Relaxed point defects in AsIn2Sb (I-42d)

Each is one defect in a periodic cell, named by the atoms that it adds and removes. Nearby atoms may have rearranged, and its site needn't be the most stable one. Unless it was free, the lattice is the bulk crystal's, which may come from another functional.

One As vacancy (As31In64Sb32, charge +3), relaxed in r2SCAN+rVV10:
127
Lattice="0 -12.6135 -12.5685 -12.6135 0 -12.5685 12.6135 0 -12.5685" pbc="T T T"
In -1.559 -10.876 -32.899
Sb 0 -12.603 -31.365
In -4.576 -11.035 -29.826
In 1.737 -11.017 -29.824
In -1.718 -7.88 -29.826
As -3.149 -12.604 -28.261
As 3.155 -12.61 -28.272
Sb -0.003 -9.459 -28.269
In -7.808 -11.2 -26.695
In -1.571 -11.177 -26.692
In 4.723 -11.163 -26.726
In 1.589 -7.751 -26.719
In -4.728 -7.743 -26.698
In -1.562 -4.938 -26.69
As 0.006 -12.606 -25.132
As 6.261 -12.611 -25.133
Sb -3.152 -9.454 -25.132
Sb 3.164 -9.453 -25.143
Sb 9.433 -9.431 -25.073
As 0.004 -6.348 -25.133
As 6.306 -6.301 -25.121
Sb 3.164 -3.176 -25.07
In -4.854 -11.02 -23.55
In 1.44 -11.027 -23.579
In 7.666 -11.041 -23.578
In -7.717 -7.865 -23.553
In -1.444 -7.897 -23.55
In 4.87 -7.883 -23.57
In 1.409 -4.793 -23.563
In -4.887 -4.739 -23.558
In -10.846 -10.693 -23.174
In -1.771 -1.911 -23.189
Sb 3.15 -12.607 -22.004
As -6.305 -9.455 -21.992
As 0.012 -9.457 -22.003
As 6.301 -9.446 -21.986
Sb -3.148 -6.294 -21.997
Sb 3.166 -6.303 -21.986
Sb 9.442 -6.304 -21.984
As 6.307 -3.16 -21.992
Sb 9.427 -12.52 -21.944
As 12.56 -9.372 -21.914
As 0.05 -3.223 -21.913
Sb 3.191 -0.081 -21.936
In -1.586 -10.87 -20.454
In -7.87 -10.858 -20.399
In 4.715 -10.889 -20.441
In -11.011 -7.954 -20.36
In -4.73 -8.007 -20.43
In 1.58 -8.033 -20.437
In 7.878 -8.023 -20.412
In -7.868 -4.584 -20.428
In 4.728 -4.578 -20.417
In -4.74 -1.733 -20.4
In -1.603 -4.631 -20.35
In 1.557 -1.723 -20.326
Sb 6.328 -12.576 -18.872
As -3.145 -9.444 -18.866
As 3.161 -9.449 -18.858
Sb -6.299 -6.295 -18.854
As -9.448 -3.152 -18.859
As 9.441 -3.163 -18.865
Sb 6.291 -0.019 -18.879
As -9.458 -9.444 -18.834
As 9.447 -9.439 -18.824
Sb 0.036 -6.321 -18.831
Sb 6.296 -6.304 -18.849
Sb 12.582 -6.272 -18.833
As 3.167 -3.163 -18.824
As -3.159 -3.146 -18.826
In 1.723 -11.069 -17.368
In -4.636 -11.003 -17.355
In -8.015 -7.858 -17.279
In -1.73 -7.859 -17.296
In 4.582 -7.879 -17.277
In -10.867 -4.741 -17.302
In -4.591 -4.737 -17.266
In 1.728 -4.726 -17.251
In 8.024 -4.738 -17.284
In -7.958 -1.595 -17.337
In 4.585 -1.565 -17.266
In -1.731 -1.577 -17.25
As 3.233 -12.565 -15.779
Sb 0.081 -9.435 -15.758
Sb 12.526 -3.183 -15.769
As 9.376 -0.047 -15.788
Sb -6.304 -9.451 -15.718
Sb 6.307 -9.445 -15.711
As -9.46 -6.296 -15.703
As -3.146 -6.308 -15.701
As 3.157 -6.314 -15.696
As 9.45 -6.304 -15.704
Sb 6.299 -3.169 -15.718
Sb -6.301 -3.15 -15.696
Sb 0.007 -3.145 -15.702
In -1.921 -10.852 -14.51
In -10.709 -1.762 -14.513
In -4.753 -7.717 -14.15
In 1.561 -7.685 -14.111
In -7.868 -4.883 -14.143
In -1.579 -4.856 -14.149
In 4.724 -4.87 -14.129
In -4.705 -1.444 -14.14
In 1.575 -1.419 -14.134
In 7.803 -1.416 -14.138
Sb 3.184 -9.444 -12.621
As -0.001 -6.265 -12.56
As 6.308 -6.302 -12.574
Sb -3.141 -3.153 -12.56
Sb 9.434 -3.164 -12.636
Sb 3.151 -3.147 -12.574
As -6.258 -0.001 -12.558
In -1.423 -7.817 -11.002
In -4.868 -4.72 -11.004
In 1.449 -4.708 -10.987
In -7.677 -1.567 -11.013
In -1.417 -1.573 -11.003
In 4.857 -1.591 -10.986
Sb 3.164 -6.296 -9.429
As 0.002 -3.15 -9.428
As 6.319 -3.144 -9.428
Sb -3.141 -0.001 -9.435
In -1.583 -4.57 -7.875
In -4.72 -1.715 -7.879
In 1.599 -1.736 -7.878
Sb 0 0 -6.349
In -1.731 -1.546 -4.806

One Sb vacancy (As32In64Sb31, charge +3), relaxed in r2SCAN+rVV10:
127
Lattice="0 -12.6135 -12.5685 -12.6135 0 -12.5685 12.6135 0 -12.5685" pbc="T T T"
In -1.896 -10.578 -33.289
In -4.662 -11.052 -29.865
In -1.712 -7.813 -29.869
In 2.043 -10.727 -29.556
As -3.19 -12.573 -28.263
Sb -0.065 -9.464 -28.279
In -7.894 -11.184 -26.716
In -1.575 -11.206 -26.652
In 4.775 -11.149 -26.672
In -4.732 -7.733 -26.709
In 1.587 -7.732 -26.71
In -1.568 -4.858 -26.723
As -0.012 -6.312 -25.156
As -6.32 -12.593 -25.128
As 0.003 -12.612 -25.099
Sb 3.15 -9.45 -25.137
Sb -3.155 -9.448 -25.143
As -6.305 -6.309 -25.131
In -11.206 -11.035 -23.63
In -4.859 -11.034 -23.569
In 1.44 -11.018 -23.554
In 7.74 -11.013 -23.576
In -7.734 -7.888 -23.568
In -1.424 -7.887 -23.571
In 4.888 -7.878 -23.583
In 1.466 -4.75 -23.622
In -4.878 -4.724 -23.571
In -1.399 -1.579 -23.635
Sb -3.145 -12.605 -22.002
Sb 3.15 -12.605 -21.999
Sb -9.459 -12.545 -22.006
As -6.293 -9.457 -22.004
As -0.002 -9.453 -21.997
As 6.31 -9.452 -21.999
Sb -3.158 -6.309 -22.016
Sb 3.162 -6.307 -22.014
As -0.022 -3.184 -22.027
Sb -3.148 -0.067 -22.015
In 1.903 -2.036 -20.713
In 1.598 -8.038 -20.45
In -7.811 -10.898 -20.407
In -1.576 -10.884 -20.429
In 4.711 -10.869 -20.447
In -11.052 -7.961 -20.415
In -4.71 -8.036 -20.432
In 7.856 -7.982 -20.444
In -1.554 -4.654 -20.428
In -7.91 -4.569 -20.436
In 4.768 -4.62 -20.447
In -4.798 -1.711 -20.416
Sb -0.001 -12.604 -18.869
Sb 6.258 -12.608 -18.869
As -3.15 -9.46 -18.854
As 3.151 -9.455 -18.857
As -9.422 -9.418 -18.903
Sb 0.004 -6.353 -18.861
Sb -6.309 -6.301 -18.9
As -3.181 -3.192 -18.917
As 9.417 -9.423 -18.801
Sb 6.31 -6.301 -18.819
As 3.201 -3.193 -18.794
In -4.569 -11.022 -17.272
In 1.717 -11.038 -17.299
In -1.732 -7.896 -17.274
In 4.575 -7.893 -17.283
In -7.993 -7.835 -17.269
In -4.618 -4.764 -17.281
In 1.715 -4.807 -17.297
In -10.887 -4.709 -17.273
In 8.045 -4.712 -17.281
In -8.052 -1.581 -17.284
In 4.664 -1.564 -17.289
In -2.034 -1.886 -16.998
As -3.151 -12.611 -15.715
As 3.152 -12.601 -15.724
Sb 0.004 -9.463 -15.722
Sb -6.296 -9.444 -15.716
Sb 6.298 -9.449 -15.698
As -9.464 -6.296 -15.713
As -3.148 -6.3 -15.717
As 3.162 -6.318 -15.697
As 9.457 -6.297 -15.702
Sb -6.316 -3.152 -15.73
Sb 6.32 -3.163 -15.69
Sb 0.071 -3.146 -15.713
As 3.201 -0.036 -15.684
In -1.584 -11.166 -14.164
In -11.029 -1.43 -14.173
In 1.566 -7.751 -14.148
In -4.73 -7.722 -14.14
In -7.874 -4.872 -14.143
In -1.586 -4.869 -14.14
In 4.735 -4.88 -14.134
In -4.776 -1.448 -14.119
In 1.581 -1.406 -14.081
In 7.895 -1.419 -14.144
As 0.002 -12.609 -12.614
Sb -3.152 -9.454 -12.583
Sb 3.158 -9.454 -12.572
As -6.303 -6.296 -12.574
As 0.013 -6.29 -12.586
Sb 3.162 -3.16 -12.567
Sb 9.456 -3.156 -12.575
Sb -9.451 -3.134 -12.592
Sb -3.152 -3.141 -12.578
As 6.325 -0.008 -12.553
In -1.454 -7.846 -11.037
In -4.876 -4.717 -11.015
In 1.427 -4.718 -10.997
In -7.731 -1.585 -11.007
In -1.44 -1.588 -10.986
In 4.864 -1.568 -10.996
As 0.033 -9.426 -9.453
Sb -3.155 -6.288 -9.437
Sb 3.156 -6.304 -9.445
As 6.295 -3.155 -9.438
As -6.3 -3.147 -9.43
As 0.005 -3.148 -9.427
In -1.589 -4.559 -7.873
In -4.703 -1.727 -7.876
In 1.575 -1.709 -7.861
Sb -0.003 -6.258 -6.289
As -3.148 -3.143 -6.283
As 3.141 -3.147 -6.29
Sb -6.255 -0.003 -6.289
In -1.717 -1.556 -4.727
Sb -0.007 -3.139 -3.154

In in place of one Sb atom (As32In65Sb31, charge -2), relaxed in r2SCAN+rVV10:
128
Lattice="0 -12.6135 -12.5685 -12.6135 0 -12.5685 12.6135 0 -12.5685" pbc="T T T"
As -0.002 -12.611 -37.683
In -1.479 -10.92 -32.916
Sb -6.29 -12.611 -31.423
In 0.005 -12.609 -31.421
Sb 0.004 -6.323 -31.421
In 1.707 -11.132 -29.944
In -4.546 -11.047 -29.84
In -1.715 -7.915 -29.837
As 3.17 -12.589 -28.254
Sb -6.301 -9.472 -28.29
Sb 0.048 -9.487 -28.309
Sb 6.3 -9.457 -28.276
As -3.147 -6.313 -28.277
As 3.157 -6.31 -28.273
Sb 0.006 -3.158 -28.274
In -7.879 -11.174 -26.703
In -1.565 -11.18 -26.747
In 4.747 -11.2 -26.693
In 1.553 -7.753 -26.726
In -4.733 -7.746 -26.711
In -1.579 -4.878 -26.701
Sb -3.145 -9.474 -25.153
As -6.321 -12.612 -25.119
Sb -9.468 -9.468 -25.132
Sb 3.16 -9.455 -25.149
As -6.306 -6.308 -25.135
As -0.002 -6.323 -25.143
As 6.308 -6.306 -25.131
In 7.754 -11.05 -23.555
In -4.873 -11.032 -23.572
In 1.437 -11.036 -23.58
In -7.743 -7.887 -23.566
In -1.438 -7.896 -23.576
In 4.871 -7.889 -23.561
In -4.867 -4.728 -23.567
In 1.417 -4.739 -23.583
In -11.173 -11.037 -23.524
In -1.443 -1.574 -23.527
Sb 3.159 -12.611 -22
Sb 9.476 -12.569 -21.969
As -6.309 -9.467 -21.996
As 0.004 -9.464 -21.995
As 6.314 -9.459 -21.994
Sb -9.461 -6.304 -21.988
Sb -3.147 -6.317 -21.999
Sb 3.157 -6.297 -21.998
Sb 9.456 -6.319 -21.99
As 0.017 -3.176 -22.014
As 6.3 -3.157 -21.991
Sb 3.132 -0.041 -21.961
In -7.917 -10.89 -20.434
In -1.587 -10.894 -20.432
In 4.737 -10.893 -20.42
In -11.024 -8.054 -20.427
In -4.733 -8.028 -20.432
In 1.575 -8.014 -20.423
In 7.888 -8.039 -20.399
In -7.881 -4.579 -20.432
In -1.589 -4.561 -20.437
In 4.733 -4.59 -20.401
In -4.699 -1.719 -20.436
In 1.48 -1.7 -20.34
Sb -0.005 -12.61 -18.854
As 3.151 -9.458 -18.851
As 9.464 -9.463 -18.861
Sb -6.301 -6.299 -18.864
Sb -0.004 -6.291 -18.858
Sb 6.31 -6.317 -18.852
As 3.155 -3.163 -18.864
Sb 6.288 -0.002 -18.855
As -3.159 -9.463 -18.849
As -9.438 -9.439 -18.832
As -3.168 -3.167 -18.84
As 9.462 -3.158 -18.848
As -9.458 -3.149 -18.848
In -1.696 -1.48 -17.38
In -4.6 -11.046 -17.284
In 1.718 -11.035 -17.277
In -8.016 -7.866 -17.294
In -1.719 -7.872 -17.289
In 4.589 -7.881 -17.274
In -10.893 -4.742 -17.286
In -4.584 -4.736 -17.295
In 1.718 -4.706 -17.269
In 8.026 -4.743 -17.277
In -8.014 -1.568 -17.283
In 4.549 -1.576 -17.277
Sb -0.009 -9.457 -15.707
As -3.151 -6.302 -15.707
As 3.148 -6.309 -15.709
Sb -6.298 -3.155 -15.709
Sb 6.302 -3.152 -15.725
Sb -0.045 -3.131 -15.742
As -9.462 -0.001 -15.705
As -3.164 -0.033 -15.685
As 9.46 0.001 -15.705
In -1.551 -4.86 -14.156
In 1.565 -1.438 -14.179
In -1.575 -11.181 -14.123
In -4.731 -7.738 -14.145
In 1.576 -7.738 -14.132
In -7.881 -4.869 -14.142
In 4.733 -4.874 -14.143
In -11.044 -1.429 -14.123
In -4.748 -1.414 -14.122
In 7.875 -1.443 -14.141
Sb -3.157 -9.449 -12.563
As 0.005 -6.29 -12.572
Sb -9.454 -3.156 -12.562
Sb -3.159 -3.161 -12.579
Sb 3.145 -3.145 -12.585
Sb 9.467 -3.145 -12.567
As 0.001 -0.002 -12.576
As 6.321 -0.004 -12.555
In -1.416 -7.87 -11.01
In -4.868 -4.727 -10.988
In 1.445 -4.725 -11
In -7.756 -1.558 -10.977
In -1.434 -1.583 -11.012
In 4.874 -1.586 -11.008
As -0.016 -9.434 -9.442
As 0 -3.154 -9.425
As 6.311 -3.147 -9.43
Sb -3.158 -0.011 -9.43
In -1.574 -4.6 -7.851
In 1.581 -1.716 -7.858
In -4.739 -1.723 -7.847
In -1.718 -1.58 -4.706
